Relaxed structures from a DFT study of MoCl5 adsorbed on fluorinated monoclinic HfO2(-111), with 18.3 F per nm²

They can include metastable forms and reference structures, such as a clean host or a free molecule. Learned potentials proposed many of the starting structures, and made any amorphous part.

A slab (5 Cl, 48 F, 36 Hf, 1 Mo and 48 O atoms, net moment 1 μB), relaxed in r2SCAN+rVV10 with the first 48 atoms held:
138
Lattice="11.8704 0 0 -4.9449 11.0328 0 0 0 32" pbc="T T F"
F 9.338 1.95 5.002
F 3.736 5.632 5
F -1.868 9.308 5
F 0.893 5.012 5.549
F 6.496 1.331 5.55
F 7.156 8.689 5.55
F 2.478 2.905 5.79
F 8.741 6.584 5.793
F 3.136 10.257 5.793
F -0.059 2.375 5.91
F 6.208 6.051 5.912
F 0.603 9.726 5.913
F 7.902 3.656 6.112
F 2.297 7.333 6.113
F -3.308 11.009 6.113
F 10.588 0.273 6.436
F 4.982 3.952 6.436
F -0.624 7.63 6.437
O 4.238 0.622 6.831
Hf 9.644 2.478 6.787
O -1.368 4.301 6.831
Hf 4.039 6.155 6.787
O 4.898 7.978 6.832
Hf -1.566 9.832 6.787
Hf 6.326 0.195 7.047
Hf 0.721 3.875 7.045
Hf 6.986 7.552 7.046
Hf 3.796 2.488 7.232
Hf -1.809 6.166 7.234
Hf 4.457 9.844 7.234
F 8.348 0.873 7.5
F 2.743 4.551 7.499
F -2.862 8.229 7.502
Hf 0.484 0.349 7.714
Hf 6.749 4.027 7.713
Hf 1.143 7.705 7.713
F 1.806 2.053 7.871
O 5.873 2.157 7.941
F 8.072 5.729 7.873
O 0.267 5.835 7.941
F 2.467 9.407 7.875
O 6.533 9.512 7.942
O -0.677 2.062 8.205
O 5.588 5.74 8.205
O -0.017 9.419 8.206
O 8.494 3.226 8.455
O 2.889 6.904 8.455
O -2.716 10.583 8.455
O 3.828 2.934 9.18
O -1.793 6.596 9.174
O 4.483 10.275 9.177
O 6.63 0.224 9.507
O 1.002 3.883 9.502
O 7.264 7.565 9.505
O 0.209 0.256 9.824
O 6.488 3.927 9.786
O 0.866 7.607 9.811
Hf 5.516 1.972 10.103
Hf -0.116 5.666 10.118
Hf 6.142 9.325 10.137
O 4.208 0.413 10.172
O 4.835 7.766 10.176
Hf -0.287 2.33 10.31
O -1.415 4.113 10.291
Hf 5.965 5.996 10.339
Hf 0.367 9.683 10.267
O 9.638 1.715 10.538
Hf 8.515 3.498 10.511
Hf 2.924 7.157 10.491
O -1.569 9.046 10.539
Hf -2.677 10.831 10.476
O 4.035 5.347 10.609
Hf 8.402 0.123 10.724
Hf 2.755 3.772 10.724
Hf -2.849 7.481 10.723
O 1.783 1.832 10.982
O 8.033 5.555 10.995
O 2.391 9.201 10.973
O 7.255 1.94 11.393
O 1.636 5.588 11.354
O -3.956 9.272 11.358
O 4.394 2.661 11.688
O -1.152 6.559 11.66
O 5.091 10.162 11.694
O -0.075 2.787 12.322
F 6.104 4.285 12.278
O 6.083 6.69 12.323
O 0.402 10.055 12.331
O 2.661 0.004 12.553
O 3.243 7.415 12.583
O 8.729 3.722 12.693
O 3.007 10.976 12.788
O 2.485 3.642 12.88
O -3.212 7.331 12.884
F 0.176 0.1 13.053
Hf 1.551 1.782 13.076
Hf 7.646 5.516 13.072
Hf 2.129 9.153 13.051
F 0.792 7.452 13.161
O 9.861 1.602 13.387
F -0.095 5.093 13.443
Hf 7.849 1.935 13.589
Hf 4.62 3.392 13.564
Hf 2.071 5.63 13.573
F 6.207 8.842 13.635
Hf -3.571 9.351 13.592
F 5.746 1.329 13.737
Hf -1.232 6.989 13.678
O 4.126 5.275 13.786
Hf 5.047 10.729 13.756
O -1.53 8.939 13.892
Hf -0.712 10.742 13.963
Hf -1.267 3.402 14.075
Hf 4.86 7.146 14.053
F 3.41 1.754 14.174
F 6.612 3.472 14.342
F 3.841 9.126 14.335
F 9.411 5.438 14.351
F 0.4 2.192 14.68
F 6.588 6.012 14.694
F 1.049 9.723 14.689
F -2.918 10.883 14.819
F 2.719 7.052 14.895
F 8.361 0.525 15.034
F 8.838 2.991 15.109
F 1.707 4.666 15.16
F -3.754 8.372 15.221
F -0.355 6.858 15.367
F 6.09 10.732 15.36
F -0.841 3.981 15.818
F 4.384 0.165 15.924
F 5.104 7.558 15.881
Cl 4.401 3.53 16.16
Cl 6.59 1.476 17.21
Cl 2.192 1.542 17.301
Mo 4.388 1.462 17.694
Cl -0.542 10.618 18.919
Cl 4.458 2.826 19.453

A slab (5 Cl, 48 F, 36 Hf, 1 Mo and 48 O atoms, net moment 1 μB), relaxed in r2SCAN+rVV10 with the first 48 atoms held:
138
Lattice="11.8704 0 0 -4.9449 11.0328 0 0 0 32" pbc="T T F"
F 9.338 1.95 5.002
F 3.736 5.632 5
F -1.868 9.308 5
F 0.893 5.012 5.549
F 6.496 1.331 5.55
F 7.156 8.689 5.55
F 2.478 2.905 5.79
F 8.741 6.584 5.793
F 3.136 10.257 5.793
F -0.059 2.375 5.91
F 6.208 6.051 5.912
F 0.603 9.726 5.913
F 7.902 3.656 6.112
F 2.297 7.333 6.113
F -3.308 11.009 6.113
F 10.588 0.273 6.436
F 4.982 3.952 6.436
F -0.624 7.63 6.437
O 4.238 0.622 6.831
Hf 9.644 2.478 6.787
O -1.368 4.301 6.831
Hf 4.039 6.155 6.787
O 4.898 7.978 6.832
Hf -1.566 9.832 6.787
Hf 6.326 0.195 7.047
Hf 0.721 3.875 7.045
Hf 6.986 7.552 7.046
Hf 3.796 2.488 7.232
Hf -1.809 6.166 7.234
Hf 4.457 9.844 7.234
F 8.348 0.873 7.5
F 2.743 4.551 7.499
F -2.862 8.229 7.502
Hf 0.484 0.349 7.714
Hf 6.749 4.027 7.713
Hf 1.143 7.705 7.713
F 1.806 2.053 7.871
O 5.873 2.157 7.941
F 8.072 5.729 7.873
O 0.267 5.835 7.941
F 2.467 9.407 7.875
O 6.533 9.512 7.942
O -0.677 2.062 8.205
O 5.588 5.74 8.205
O -0.017 9.419 8.206
O 8.494 3.226 8.455
O 2.889 6.904 8.455
O -2.716 10.583 8.455
O 3.814 2.918 9.163
O -1.793 6.596 9.186
O 4.477 10.265 9.175
O 6.606 0.201 9.476
O 0.991 3.888 9.485
O 7.276 7.565 9.515
O 0.216 0.246 9.817
O 6.477 3.931 9.814
O 0.87 7.609 9.82
Hf 5.509 1.968 10.082
Hf -0.117 5.663 10.126
Hf 6.158 9.335 10.115
O 4.2 0.425 10.235
Hf -0.298 2.316 10.281
O -1.398 4.093 10.27
Hf 5.983 6.004 10.303
O 4.863 7.782 10.265
Hf 0.373 9.675 10.293
O 9.63 1.683 10.508
Hf 8.524 3.46 10.5
O 4.038 5.368 10.547
Hf 2.926 7.15 10.511
Hf -2.674 10.832 10.501
O -1.575 9.043 10.55
Hf 8.366 0.127 10.724
Hf 2.748 3.809 10.697
Hf -2.831 7.467 10.758
O 1.738 1.859 10.985
O 8.039 5.513 10.991
O 2.432 9.208 10.979
O 7.241 1.896 11.329
O 1.651 5.582 11.336
O -3.956 9.263 11.376
O 4.428 2.841 11.621
O -1.194 6.493 11.702
O 5.12 10.239 11.66
O 6.064 6.346 12.336
O 0.427 10.022 12.324
O -0.305 2.529 12.356
O 2.617 0.076 12.597
O 8.896 3.648 12.586
O 3.257 7.385 12.634
O 2.377 3.61 12.819
F 0.789 7.493 12.834
F 6.418 3.761 12.892
O -3.219 7.276 12.924
O 3.031 10.998 12.86
Hf 1.473 1.781 13.075
Hf 7.764 5.432 13.064
Hf 2.132 9.143 13.056
F 0.165 0.032 13.17
F 5.494 1.26 13.327
F -0.025 4.849 13.357
F 6.147 8.694 13.436
Hf 4.436 3.281 13.559
Hf -3.583 9.263 13.627
Hf 7.527 1.948 13.712
Hf 2.032 5.601 13.678
Hf -1.079 6.977 13.723
Hf 5.048 10.661 13.667
O 4.117 5.175 13.795
O -1.537 8.878 13.77
O 9.596 1.537 13.968
Hf -1.414 3.321 14.003
Hf -0.741 10.708 14.035
Hf 4.899 7.027 14.07
F -2.273 5.344 14.218
F 3.235 1.817 14.374
F 3.836 9.152 14.376
F 0.338 2.246 14.696
F 6.609 5.811 14.665
F 0.965 9.45 14.672
F 8.288 3.441 14.888
F 0.541 6.521 14.888
F -2.819 10.691 14.91
F 5.776 2.923 15.001
F 2.929 6.94 14.985
F 7.365 0.799 15.217
F 2.021 4.396 15.179
F 7.896 8.351 15.23
F 5.982 10.483 15.329
F -1.649 7.136 15.746
F 4.554 0.158 15.825
F 5.268 7.52 15.854
Cl -1.029 3.939 16.419
Cl 8.113 5.605 17.099
Mo -1.715 6.274 17.693
Cl 0.516 6.458 17.705
Cl -2.216 8.302 18.458
Cl -1.805 5.258 19.693

A slab (5 Cl, 48 F, 36 Hf, 1 Mo and 48 O atoms, net moment 1 μB), relaxed in r2SCAN+rVV10 with the first 48 atoms held:
138
Lattice="11.8704 0 0 -4.9449 11.0328 0 0 0 32" pbc="T T F"
F 9.338 1.95 5.002
F 3.736 5.632 5
F -1.868 9.308 5
F 0.893 5.012 5.549
F 6.496 1.331 5.55
F 7.156 8.689 5.55
F 2.478 2.905 5.79
F 8.741 6.584 5.793
F 3.136 10.257 5.793
F -0.059 2.375 5.91
F 6.208 6.051 5.912
F 0.603 9.726 5.913
F 7.902 3.656 6.112
F 2.297 7.333 6.113
F -3.308 11.009 6.113
F 10.588 0.273 6.436
F 4.982 3.952 6.436
F -0.624 7.63 6.437
O 4.238 0.622 6.831
Hf 9.644 2.478 6.787
O -1.368 4.301 6.831
Hf 4.039 6.155 6.787
O 4.898 7.978 6.832
Hf -1.566 9.832 6.787
Hf 6.326 0.195 7.047
Hf 0.721 3.875 7.045
Hf 6.986 7.552 7.046
Hf 3.796 2.488 7.232
Hf -1.809 6.166 7.234
Hf 4.457 9.844 7.234
F 8.348 0.873 7.5
F 2.743 4.551 7.499
F -2.862 8.229 7.502
Hf 0.484 0.349 7.714
Hf 6.749 4.027 7.713
Hf 1.143 7.705 7.713
F 1.806 2.053 7.871
O 5.873 2.157 7.941
F 8.072 5.729 7.873
O 0.267 5.835 7.941
F 2.467 9.407 7.875
O 6.533 9.512 7.942
O -0.677 2.062 8.205
O 5.588 5.74 8.205
O -0.017 9.419 8.206
O 8.494 3.226 8.455
O 2.889 6.904 8.455
O -2.716 10.583 8.455
O 3.811 2.909 9.172
O -1.794 6.595 9.171
O 4.471 10.269 9.174
O 6.603 0.202 9.485
O 0.998 3.879 9.476
O 7.259 7.559 9.477
O 0.211 0.252 9.815
O 6.477 3.926 9.815
O 0.87 7.606 9.815
Hf 5.506 1.972 10.09
Hf -0.103 5.65 10.088
Hf 6.164 9.326 10.089
O -1.394 4.097 10.249
O 4.212 0.42 10.272
Hf -0.294 2.312 10.29
Hf 5.972 5.988 10.297
O 4.871 7.774 10.273
Hf 0.368 9.665 10.3
O 9.632 1.684 10.535
Hf 8.531 3.472 10.51
O 4.025 5.36 10.533
Hf 2.924 7.146 10.513
O -1.58 9.04 10.537
Hf -2.681 10.825 10.516
Hf 8.343 0.13 10.722
Hf 2.737 3.808 10.716
Hf -2.869 7.487 10.716
O 1.754 1.852 10.994
O 8.02 5.533 10.982
O 2.42 9.202 10.99
O 7.25 1.904 11.339
O 1.637 5.578 11.33
O -3.967 9.26 11.331
O 4.437 2.869 11.64
O -1.179 6.538 11.639
O 5.09 10.214 11.644
O -0.269 2.568 12.349
O 6 6.218 12.355
O 0.394 9.898 12.355
O 2.656 0.059 12.606
O 8.962 3.767 12.584
O 3.309 7.392 12.608
F 0.168 0.057 12.936
O 2.369 3.619 12.854
F 6.457 3.717 12.945
O -3.243 7.298 12.858
F 0.827 7.399 12.928
O 3.017 10.96 12.859
Hf 1.493 1.758 13.09
Hf 7.76 5.438 13.086
Hf 2.147 9.1 13.091
F 5.486 1.207 13.305
F -0.112 4.892 13.314
F 6.154 8.56 13.309
Hf 4.452 3.28 13.576
Hf -1.162 6.959 13.576
Hf 5.105 10.629 13.578
Hf 7.505 1.868 13.779
Hf 1.916 5.576 13.762
Hf -3.7 9.248 13.783
O 9.601 1.476 13.897
Hf -1.417 3.289 13.996
O 4.006 5.143 13.976
Hf 4.855 6.969 14.041
O -1.609 8.825 13.973
Hf -0.755 10.647 14.036
F 3.246 1.838 14.383
F -2.353 5.508 14.39
F 3.911 9.174 14.379
F 0.303 2.118 14.677
F 6.605 5.79 14.693
F 0.988 9.459 14.693
F 8.353 3.368 14.878
F 2.715 7.058 14.91
F -2.892 10.745 14.907
F 5.798 2.84 15.007
F 0.182 6.542 15.002
F 6.454 10.2 15.002
F 1.747 4.422 15.245
F 7.35 0.707 15.251
F 8.016 8.091 15.262
F 4.522 0.163 15.808
F -1.008 3.912 15.808
F 5.181 7.506 15.817
Cl 9.797 1.557 17.212
Cl 0.905 2.518 17.719
Cl 8.749 4.592 17.744
Mo -1.137 3.493 18.11
Cl -0.057 5.503 18.107
Cl -1.369 3.101 20.253

A slab (5 Cl, 48 F, 36 Hf, 1 Mo and 48 O atoms, net moment 1 μB), relaxed in r2SCAN+rVV10 with the first 48 atoms held:
138
Lattice="11.8704 0 0 -4.9449 11.0328 0 0 0 32" pbc="T T F"
F 9.338 1.95 5.002
F 3.736 5.632 5
F -1.868 9.308 5
F 0.893 5.012 5.549
F 6.496 1.331 5.55
F 7.156 8.689 5.55
F 2.478 2.905 5.79
F 8.741 6.584 5.793
F 3.136 10.257 5.793
F -0.059 2.375 5.91
F 6.208 6.051 5.912
F 0.603 9.726 5.913
F 7.902 3.656 6.112
F 2.297 7.333 6.113
F -3.308 11.009 6.113
F 10.588 0.273 6.436
F 4.982 3.952 6.436
F -0.624 7.63 6.437
O 4.238 0.622 6.831
Hf 9.644 2.478 6.787
O -1.368 4.301 6.831
Hf 4.039 6.155 6.787
O 4.898 7.978 6.832
Hf -1.566 9.832 6.787
Hf 6.326 0.195 7.047
Hf 0.721 3.875 7.045
Hf 6.986 7.552 7.046
Hf 3.796 2.488 7.232
Hf -1.809 6.166 7.234
Hf 4.457 9.844 7.234
F 8.348 0.873 7.5
F 2.743 4.551 7.499
F -2.862 8.229 7.502
Hf 0.484 0.349 7.714
Hf 6.749 4.027 7.713
Hf 1.143 7.705 7.713
F 1.806 2.053 7.871
O 5.873 2.157 7.941
F 8.072 5.729 7.873
O 0.267 5.835 7.941
F 2.467 9.407 7.875
O 6.533 9.512 7.942
O -0.677 2.062 8.205
O 5.588 5.74 8.205
O -0.017 9.419 8.206
O 8.494 3.226 8.455
O 2.889 6.904 8.455
O -2.716 10.583 8.455
O 3.811 2.91 9.17
O -1.793 6.594 9.168
O 4.473 10.265 9.18
O 6.608 0.206 9.492
O 0.995 3.879 9.475
O 7.258 7.563 9.481
O 0.21 0.25 9.818
O 6.477 3.923 9.816
O 0.87 7.607 9.814
Hf 5.5 1.974 10.093
Hf -0.101 5.649 10.086
Hf 6.162 9.329 10.102
O 4.21 0.421 10.267
Hf -0.293 2.312 10.296
O -1.398 4.098 10.255
Hf 5.971 5.989 10.293
O 4.871 7.775 10.278
Hf 0.371 9.668 10.3
O 9.63 1.684 10.537
Hf 8.533 3.473 10.508
O 4.022 5.361 10.524
Hf 2.922 7.145 10.511
O -1.575 9.041 10.539
Hf -2.679 10.827 10.515
Hf 8.353 0.121 10.731
Hf 2.739 3.809 10.713
Hf -2.864 7.487 10.71
O 1.761 1.853 10.984
O 8.021 5.532 10.976
O 2.424 9.198 10.99
O 1.635 5.579 11.33
O -3.961 9.26 11.337
O 7.248 1.9 11.355
O 4.432 2.874 11.635
O -1.176 6.532 11.633
O 5.093 10.212 11.673
O -0.253 2.589 12.343
O 5.987 6.206 12.348
O 0.41 9.928 12.35
O 2.645 0.056 12.61
O 8.908 3.742 12.598
O 3.296 7.381 12.609
O -3.238 7.29 12.84
F 0.165 0.077 12.917
O 2.365 3.63 12.853
F 0.819 7.405 12.932
O 3.026 10.955 12.863
F 6.434 3.72 12.956
Hf 1.486 1.77 13.079
Hf 7.748 5.441 13.075
Hf 2.15 9.104 13.087
F 5.471 1.242 13.309
F -0.116 4.903 13.325
F 6.168 8.536 13.297
Hf 4.431 3.291 13.583
Hf -1.17 6.953 13.572
Hf 5.126 10.638 13.62
Hf 7.529 1.899 13.683
Hf -3.671 9.25 13.747
Hf 1.915 5.59 13.751
O 9.605 1.488 13.853
O -1.577 8.831 13.92
Hf -1.417 3.309 14.032
O 3.995 5.161 13.981
Hf 4.855 6.98 14.036
Hf -0.745 10.663 14.04
F 3.23 1.835 14.385
F -2.366 5.493 14.38
F 3.931 9.151 14.362
F 0.313 2.102 14.684
F 6.605 5.809 14.69
F 0.98 9.456 14.685
F 8.32 3.338 14.9
F 2.691 7.079 14.911
F -2.83 10.706 14.923
F 5.714 2.908 15.045
F 0.156 6.557 15.019
F 6.579 10.139 14.951
F 7.261 0.762 15.181
F 1.736 4.44 15.243
F 8.1 8.061 15.224
F 4.549 0.164 15.822
F -1.109 3.81 15.826
F 5.162 7.492 15.829
Cl 9.798 0.363 16.806
Cl 2.472 9.326 17.372
Cl 7.386 2.302 17.851
Mo 7.989 0.225 18.325
Cl 1.336 11.025 19.829
Cl 9.488 0.024 19.958

The free adsorbate (5 Cl and 1 Mo atoms, net moment 1 μB), relaxed in r2SCAN+rVV10:
6
pbc="F F F"
Mo -0.002 -0.02 -0.029
Cl 1.935 -0.631 -0.944
Cl -0.001 -1.917 1.282
Cl 0.001 1.92 -1.277
Cl -1.992 -0.574 -0.862
Cl 0.059 1.221 1.831
